Relaxed surfaces of Ti2BN (Pmmm)

Miller indices refer to the conventional cell with roughly a = 3.1 Å, b = 3.0 Å, c = 17.2 Å. A slab's termination, or an adsorbate's site, needn't be the most stable one. Unless it was free, the lattice is the bulk crystal's, which may come from another functional.

A (001) slab (4 B, 4 N and 8 Ti atoms), relaxed in r2SCAN with the first 6 atoms held:
16
Lattice="3.0106 0 0 0 3.1263 0 0 0 29.7118" pbc="T T F"
B 1.505 0 12.163
B 0 0 13.157
Ti 1.505 1.563 13.887
Ti 0 0 15.881
N 1.505 1.563 15.881
Ti 1.505 1.563 17.875
N 1.505 0 7.343
Ti 0 1.563 7.475
N 0 1.563 9.389
Ti 1.505 0 9.481
Ti 0 1.563 11.432
B 0 0 18.604
B 1.505 0 19.611
Ti 0 1.563 20.312
Ti 1.505 0 22.167
N 0 1.563 22.382
